Relaxed structures: amorphous Si95La5 oxynitride with 20% N

A learned potential made each cell by melting and quenching, and set its density. DFT then relaxed only the atoms.

A cell of the glass (La2N10O40Si26), relaxed in r2SCAN:
78
Lattice="10.2671 0 0 0 10.2671 0 0 0 10.2671" pbc="T T T"
Si 1.27 1.287 0.056
N 5.72 2.297 0.346
N 2.884 0.661 0.358
O 1.33 2.868 0.435
O 1.961 5.431 0.452
O 3.48 7.919 0.811
O 8.899 6.792 0.87
Si 4.295 1.506 0.977
O 8.023 3.457 1.063
Si 9.17 10.007 1.137
O 0.283 0.583 1.177
O 7.828 0.693 1.343
Si 7.105 2.179 1.436
Si 2.787 6.484 1.384
Si 3.362 9.493 1.353
O 4.886 0.017 1.523
O 3.828 2.641 2.042
O 3.863 5.447 2.073
O 1.748 7.142 2.371
O 9.006 8.959 2.372
Si 8.69 7.183 2.459
O 7.115 7.341 2.809
O 2.796 9.636 2.826
Si 3.961 4.038 2.887
O 6.797 2.216 3.047
La 6.652 9.43 3.192
N 9.655 6.347 3.464
Si 0.884 6.909 3.711
O 2.704 3.77 3.913
N 5.287 4.094 3.964
Si 6.868 3.387 4.263
O 10.235 1.807 4.409
O 8.454 3.728 4.393
La 1.787 0.577 4.462
O 0.887 8.392 4.483
O 1.948 6.116 4.688
Si 2.15 4.628 5.196
O 7.286 10.055 5.174
Si 9.705 3.04 5.263
O 4.331 1.981 5.502
Si 4.787 3.597 5.562
O 0.735 3.993 5.609
N 6.439 3.368 5.985
O 9.069 7.812 6.014
Si 0.297 8.397 6.007
N 3.507 4.489 6.348
N 0.609 9.966 6.452
O 7.877 5.498 6.675
Si 7.056 9.75 6.723
Si 4.484 1.2 6.949
N 9.026 2.769 6.863
O 1.086 7.311 6.939
O 5.528 0.006 7.037
O 2.939 0.746 7.025
O 6.861 8.14 7.048
Si 7.665 3.904 7.054
Si 8.089 7.063 7.054
O 8.209 0.225 7.641
Si 1.639 0.024 7.711
Si 9.319 1.402 7.994
Si 3.314 4.902 8.036
O 4.871 2.23 8.114
O 3.077 6.485 8.338
Si 1.827 7.511 8.347
O 1.938 4.154 8.486
O 2.34 9.033 8.478
O 8.625 7.021 8.563
N 0.7 1.035 8.697
N 7.181 3.845 8.725
O 4.559 4.489 9.019
Si 5.623 3.243 9.145
O 8.842 2.001 9.451
O 0.738 7.341 9.542
O 9.843 4.489 9.65
Si 8.523 3.554 9.783
Si 9.418 7.551 9.833
Si 1.179 4.274 9.918
O 9.127 9.152 10.038

A cell of the glass (LaN11O41Si28), relaxed in r2SCAN:
81
Lattice="10.3688 0 0 0 10.3688 0 0 0 10.3688" pbc="T T T"
O 5.479 7.088 0.214
O 7.756 10.216 0.255
Si 4.134 7.971 0.625
O 2.808 7.024 0.661
Si 7.553 3.684 0.893
O 1.551 4.591 1.099
Si 2.156 2.987 1.236
Si 10.175 5.157 1.349
O 6.255 3.188 1.738
Si 8.134 9.953 1.833
N 8.837 4.225 1.945
O 4.325 8.903 1.92
O 8.802 8.481 1.955
O 1.017 2.243 2.092
O 3.541 3.059 2.067
O 9.126 0.789 2.322
O 6.73 9.936 2.635
Si 4.999 3.517 2.694
N 10.291 6.193 2.682
O 1.017 9.916 2.764
Si 0.28 1.057 2.894
Si 5.35 9.247 3.129
O 5.073 5.086 3.212
Si 9.275 7.52 3.191
Si 9.017 5.084 3.535
O 8.092 6.479 3.709
O 5.656 7.772 3.717
O 5.26 2.556 3.962
Si 4.935 6.408 4.167
O 4.684 10.309 4.159
O 3.319 6.742 4.258
Si 0.753 9.685 4.386
N 9.762 8.592 4.496
N 0.455 1.095 4.595
Si 4.796 1.358 4.944
N 9.364 4.258 4.877
O 2.027 9.81 5.425
Si 2.44 6.221 5.494
O 8.141 0.192 5.645
N 3.287 1.936 5.598
O 2.744 4.653 5.634
Si 1.761 1.088 5.747
O 5.404 6.189 5.701
Si 8.799 9.081 5.896
O 5.902 1.291 6.139
Si 3.52 3.453 6.415
Si 8.855 4.103 6.422
N 1.54 7.098 6.417
O 7.621 8.155 6.455
Si 7.444 1.254 6.633
O 5.08 3.846 6.635
O 8.308 2.582 6.787
O 7.518 4.987 6.804
Si 5.956 5.19 6.847
N 10.03 9.333 7.036
O 4.294 9.035 7.311
N 1.255 1.378 7.41
Si 0.751 8.05 7.502
O 9.944 4.496 7.63
O 2.934 3.359 7.901
Si 0.414 0.05 8.091
O 7.384 0.658 8.216
La 6.248 8.477 8.155
O 5.65 5.955 8.285
O 10.095 7.094 8.353
N 1.639 9.205 8.487
Si 3.305 9.583 8.457
Si 2.421 2.001 8.565
O 3.525 0.827 8.654
Si 0.102 5.572 8.707
O 1.703 5.538 9.048
O 9.824 0.693 9.256
Si 8.266 1.006 9.588
O 4.088 9.013 9.78
Si 5.483 5.532 9.927
O 2.047 2.365 10.117
O 8.041 2.469 10.246
O 9.798 5.368 10.177
N 4.086 4.751 10.274
O 6.916 4.86 10.308
Si 2.658 5.527 10.356

A cell of the glass (La2N10O42Si27), relaxed in r2SCAN:
81
Lattice="10.3946 0 0 0 10.3946 0 0 0 10.3946" pbc="T T T"
O 8.681 3.67 0.076
O 4.612 8.518 0.057
Si 2.174 5.038 0.597
O 3.658 5.684 0.689
Si 5.941 8.157 0.833
Si 0.248 9.544 0.8
O 2.297 3.484 0.917
O 8.095 1.281 1.02
O 9.083 9.156 1.012
Si 3.143 2.111 1.186
O 6.534 9.548 1.428
O 0.23 0.604 1.538
Si 8.386 2.821 1.451
O 1.286 8.513 1.504
O 4.687 2.416 1.587
O 1.211 5.861 1.602
Si 7.987 10.185 1.652
O 5.663 7.002 1.937
Si 4.357 6.089 2.114
O 7.043 3.355 2.204
Si 1.626 7.206 2.412
N 2.286 1.677 2.625
N 9.746 2.917 2.609
Si 0.553 1.662 2.687
Si 5.502 3.252 2.707
O 4.81 4.722 2.887
O 3.192 6.985 2.862
O 8.138 10.319 3.277
O 0.724 7.315 3.731
O 7.903 7.717 3.679
O 8.405 5.111 3.808
Si 9.49 3.932 4.049
Si 2.405 0.968 4.138
O 5.411 2.398 4.112
O 5.876 9.242 4.228
O 0.714 0.96 4.279
Si 7.531 9.172 4.288
O 3.182 9.918 4.316
O 0.432 4.766 4.537
Si 7.955 6.417 4.691
Si 0.459 6.34 5.002
Si 4.571 9.513 5.087
O 3.028 1.984 5.221
O 9.059 2.888 5.202
Si 4.636 2.029 5.497
N 6.556 6.232 5.518
N 9.376 6.822 5.708
N 8.223 9.474 5.805
O 4.931 0.446 5.995
O 1.741 6.563 5.961
O 4.289 8.111 6.012
La 9.478 1.085 6.249
Si 5.486 6.781 6.553
Si 9.135 8.276 6.596
N 4.963 3.075 6.745
Si 2.911 7.117 6.892
O 0.145 9.135 6.917
N 4.091 5.886 7.056
O 2.373 3.844 7.59
Si 3.98 4.253 7.563
O 2.016 0.373 7.794
O 6.069 7.535 7.902
O 7.472 3.14 8.138
O 9.911 4.175 8.085
O 8.637 7.965 8.118
N 2.478 8.136 8.088
Si 1.281 9.255 8.102
Si 5.857 2.782 8.229
Si 1.057 3.872 8.567
O 5.815 1.298 8.757
O 7.788 5.589 8.816
Si 7.412 7.147 8.776
La 4.419 9.935 8.813
O 4.891 3.957 8.937
Si 8.483 4.152 8.915
O 0.797 2.339 9.082
Si 1.647 0.972 9.34
O 1.424 5.088 9.563
N 0.673 9.917 9.588
N 3.009 1.099 10.254
O 7.12 7.604 10.264

A cell of the glass (LaN11O43Si29), relaxed in r2SCAN:
84
Lattice="10.4939 0 0 0 10.4939 0 0 0 10.4939" pbc="T T T"
O 10.019 5.918 0.085
O 3.055 3.784 0.21
Si 0.973 6.624 0.186
N 7.213 5.987 0.32
Si 9.867 9.128 0.406
Si 5.847 4.885 0.542
Si 8.741 5.104 0.637
O 0.654 8.154 0.719
O 6.794 0.619 0.85
O 1.206 1.05 0.929
O 6.495 3.411 0.954
N 2.041 6.042 1.347
Si 3.109 4.764 1.48
Si 6.494 1.972 1.73
N 4.764 5.302 1.855
O 9.838 9.923 1.851
O 8.956 4.873 2.234
Si 0.51 0.494 2.281
O 4.971 1.887 2.335
O 2.855 3.737 2.722
O 7.633 1.871 2.852
La 2.51 7.602 3.024
O 1.788 10.229 3.132
O 10.314 1.638 3.174
Si 4.117 2.886 3.291
O 5.436 7.41 3.381
Si 5.355 5.598 3.553
Si 8.523 4.964 3.814
O 6.986 5.487 3.808
Si 8.867 1.929 3.901
O 4.185 9.544 4.043
O 3.189 1.743 4.121
Si 2.955 0.094 4.24
N 5.113 3.847 4.245
O 8.802 3.466 4.443
O 0.897 7.689 4.438
O 6.956 9.331 4.364
Si 5.546 8.563 4.514
O 9.361 6.032 4.706
O 4.013 6.118 4.667
O 8.721 0.697 4.974
Si 10.222 7.214 5.444
Si 8.088 9.762 5.485
O 9.174 8.524 5.713
O 2.526 0.269 5.779
Si 2.558 1.942 5.894
Si 5.276 3.511 5.915
Si 4.451 6.503 6.216
N 5.339 8.058 6.199
N 1.152 2.561 6.331
O 3.932 2.67 6.307
O 6.427 2.444 6.44
N 5.364 5.095 6.709
O 0.511 6.566 6.768
N 7.12 10.217 6.863
O 3.13 6.776 7.097
Si 7.135 1.371 7.474
Si 5.788 9.241 7.521
O 4.463 10.223 7.748
Si 0.962 3.28 7.797
Si 1.778 6.128 7.753
O 10.065 4.138 7.925
O 8.555 1.983 8.002
O 7.458 4.263 8.143
N 2.224 4.467 8.168
Si 6.204 5.233 8.202
O 6.867 6.738 8.37
Si 8.772 3.486 8.627
O 3.72 2.245 8.798
Si 3.72 0.615 8.936
O 6.333 1.195 8.883
O 2.196 0.112 9.081
O 0.731 2.243 9.094
Si 3.54 3.85 9.162
O 1.536 6.852 9.182
N 6.301 8.952 9.297
N 5.06 4.774 9.441
Si 0.94 0.828 9.809
Si 7.23 7.52 9.79
O 10.199 10.246 9.763
Si 6.065 0.048 10.018
O 4.47 0.187 10.315
O 8.825 3.706 10.254
O 8.571 8.27 10.426

A cell of the glass (La2N10O42Si27), relaxed in r2SCAN:
81
Lattice="10.3946 0 0 0 10.3946 0 0 0 10.3946" pbc="T T T"
O 3.058 0.953 0.009
O 6.927 8.765 0.087
O 8.6 3.999 0.18
N 4.187 3.408 0.392
Si 5.472 8.19 0.383
O 1.664 9.05 0.397
O 0.542 1.206 0.597
Si 1.856 0.255 0.78
O 8.376 0.496 0.755
Si 8.231 9.283 0.81
N 0.148 6.589 0.859
Si 1.355 5.392 1.11
Si 1.356 7.77 1.342
O 2.494 6.576 1.404
N 6.403 3.352 1.471
Si 9.603 1.24 1.555
Si 8.049 3.83 1.748
Si 4.76 3.033 2.012
O 5.345 7.926 1.986
O 9.065 2.62 2.154
O 2.184 0.157 2.364
O 4.836 1.418 2.427
O 1.107 4.448 2.393
O 8.227 8.716 2.376
O 8.233 5.076 2.721
N 9.925 0.23 2.871
O 0.956 8.276 2.852
N 3.759 3.913 3.055
Si 1.022 9.886 3.286
O 7.188 0.433 3.488
Si 2.069 3.817 3.577
Si 5.14 7.954 3.609
Si 8.525 9.886 3.567
Si 5.594 0.671 3.671
O 4.018 6.802 3.885
O 1.385 2.4 3.974
O 4.954 9.559 3.953
La 9.32 6.639 4.067
Si 3.926 5.191 4.251
O 6.283 7.36 4.687
O 5.452 1.811 4.836
N 2.37 4.88 4.852
N 1.351 10.117 4.897
N 9.006 9.177 4.986
N 5.353 4.759 5.141
Si 1.287 1.401 5.253
O 9.863 4.253 5.568
Si 5.739 3.142 5.724
Si 6.209 6.113 5.782
Si 10.229 9.952 5.838
O 7.785 5.72 5.92
O 0.098 6.901 5.992
O 10.254 1.234 6.067
O 7.312 3.181 6.12
O 2.504 1.889 6.189
Si 8.499 4.271 6.357
La 1.386 4.984 6.919
O 4.796 2.888 7.026
Si 0.772 7.715 7.235
O 0.281 9.258 7.243
O 5.674 6.403 7.306
O 2.248 7.129 7.273
Si 3.512 1.991 7.416
O 8.833 4.345 7.964
O 3.981 0.583 8.05
O 2.641 2.881 8.484
O 0.102 6.983 8.564
O 3.761 5.102 8.711
Si 5.257 5.746 8.747
N 6.335 4.428 9.174
Si 8.016 4.778 9.305
Si 4.414 0.5 9.626
O 8.235 6.358 9.604
Si 3.097 3.93 9.652
O 5.678 1.558 9.751
O 5.234 6.855 9.92
Si 9.636 7.121 9.9
Si 5.804 3.152 10.239
O 1.683 4.495 10.202
O 4.575 9.39 10.165
O 9.409 8.667 10.3

A cell of the glass (LaN11O41Si28), relaxed in r2SCAN:
81
Lattice="10.3688 0 0 0 10.3688 0 0 0 10.3688" pbc="T T T"
O 0.194 1.73 0.126
O 5.081 6.74 0.104
O 4.18 1.445 0.206
Si 10.198 3.282 0.216
O 7.305 5.199 0.269
O 2.567 6.349 0.361
N 3.608 9.165 0.388
N 8.713 9.954 0.357
Si 10.331 0.202 0.712
Si 3.73 7.445 0.707
N 7.379 7.928 0.687
Si 6.511 6.49 0.837
Si 4.414 0.118 1.164
O 6.024 10.274 1.231
Si 7.435 9.472 1.476
O 9.815 3.734 1.757
N 0.147 0.151 2.342
O 3.878 7.399 2.335
O 6.174 6.086 2.424
O 3.861 0.295 2.731
O 7.528 9.464 3.121
Si 0.189 3.885 3.214
O 1.724 4.475 3.289
Si 4.839 6.543 3.277
Si 10.051 0.995 3.633
O 3.85 2.711 3.579
O 8.362 1.465 3.76
O 4.224 5.143 3.809
O 0.389 2.445 3.887
O 5.901 1.099 4.004
La 6.709 3.594 3.969
Si 4.24 1.182 4.053
Si 3.044 4.047 4.145
O 9.44 4.738 4.065
Si 7.306 0.28 4.224
O 5.246 7.442 4.531
O 10.179 0.285 5.109
O 7.385 5.141 5.362
N 3.818 1.149 5.749
Si 9.373 5.012 5.723
O 5.56 3.255 5.81
N 2.89 3.783 5.835
N 7.568 10.265 5.883
O 0.637 5.043 5.98
Si 4.862 7.572 6.098
O 3.363 7.032 6.341
Si 9.229 0.1 6.386
Si 4.166 2.776 6.42
O 8.974 3.586 6.488
N 5.05 9.136 6.624
N 8.841 6.373 6.729
Si 7.223 5.795 6.843
Si 1.669 4.262 6.944
O 5.961 6.761 6.944
Si 4.193 0.16 7.115
O 0.909 7.351 7.128
O 9.603 9.108 7.092
Si 6.519 9.847 7.218
O 9.298 1.254 7.532
Si 9.749 7.572 7.506
Si 2.356 6.92 7.611
O 0.856 3.065 7.708
O 5.624 0.728 7.808
Si 9.605 2.824 7.78
O 4.052 2.698 8.055
O 6.968 4.778 8.06
O 2.998 0.051 8.217
N 2.32 5.312 8.177
O 7.277 9.084 8.432
O 2.732 7.971 8.762
O 9.328 7.597 9.095
N 8.978 3.455 9.317
Si 7.364 4.079 9.447
Si 2.509 9.439 9.446
Si 4.558 2.739 9.629
Si 8.241 8.636 9.707
O 6.163 3.011 9.775
Si 2.452 4.966 9.865
O 1.045 9.772 10.045
O 3.73 4.012 10.219
O 1.111 4.21 10.309
